Relaxed crystal structures

NiInSb2 (I-42d), relaxed in HSE06+D3:
{"group": "I-42d", "cell": {"a": 5.197, "c": 14.744}, "sites": [["Ni", "4a", 0, 0, 0], ["In", "4b", 0, 0, 0.5], ["Sb", "8d", 0.1756, 0.25, 0.125]]}

CaNiSb2 (I-42d), relaxed in HSE06+D3:
{"group": "I-42d", "cell": {"a": 7.801, "c": 5.75}, "sites": [["Ni", "4a", 0, 0, 0], ["Ca", "4b", 0, 0, 0.5], ["Sb", "8d", 0.1794, 0.25, 0.125]]}

CrAlSb2 (Imm2), relaxed in HSE06+D3:
{"group": "Imm2", "cell": {"a": 4.139, "b": 11.359, "c": 7.133}, "sites": [["Cr", "4d", 0, 0.1272, 0], ["Al", "4d", 0, 0.3761, 0.0046], ["Sb", "2a", 0, 0, 0.3275], ["Sb", "2b", 0, 0.5, 0.3413], ["Sb", "4d", 0, 0.253, 0.6688]]}

BaTiSb2 (I-42d), relaxed in HSE06+D3:
{"group": "I-42d", "cell": {"a": 7.929, "c": 8.288}, "sites": [["Ti", "4a", 0, 0, 0], ["Ba", "4b", 0, 0, 0.5], ["Sb", "8d", 0.1768, 0.25, 0.125]]}

CsTaSb2 (I-42d), relaxed in HSE06+D3:
{"group": "I-42d", "cell": {"a": 8.019, "c": 10.598}, "sites": [["Ta", "4a", 0, 0, 0], ["Cs", "4b", 0, 0, 0.5], ["Sb", "8d", 0.1279, 0.25, 0.125]]}

MnGeSb2 (I-42d), relaxed in HSE06+D3:
{"group": "I-42d", "cell": {"a": 6.243, "c": 11.814}, "sites": [["Mn", "4a", 0, 0, 0], ["Ge", "4b", 0, 0, 0.5], ["Sb", "8d", 0.2632, 0.25, 0.125]]}

HfCuSb2 (I-42d), relaxed in HSE06+D3:
{"group": "I-42d", "cell": {"a": 7.309, "c": 6.161}, "sites": [["Cu", "4a", 0, 0, 0], ["Hf", "4b", 0, 0, 0.5], ["Sb", "8d", 0.2135, 0.25, 0.125]]}

BaZrSb2 (I-42d), relaxed in HSE06+D3:
{"group": "I-42d", "cell": {"a": 8.098, "c": 8.475}, "sites": [["Zr", "4a", 0, 0, 0], ["Ba", "4b", 0, 0, 0.5], ["Sb", "8d", 0.1943, 0.25, 0.125]]}

TiZnSb2 (I-42d), relaxed in HSE06+D3:
{"group": "I-42d", "cell": {"a": 6.116, "c": 12.09}, "sites": [["Ti", "4a", 0, 0, 0], ["Zn", "4b", 0, 0, 0.5], ["Sb", "8d", 0.2518, 0.25, 0.125]]}
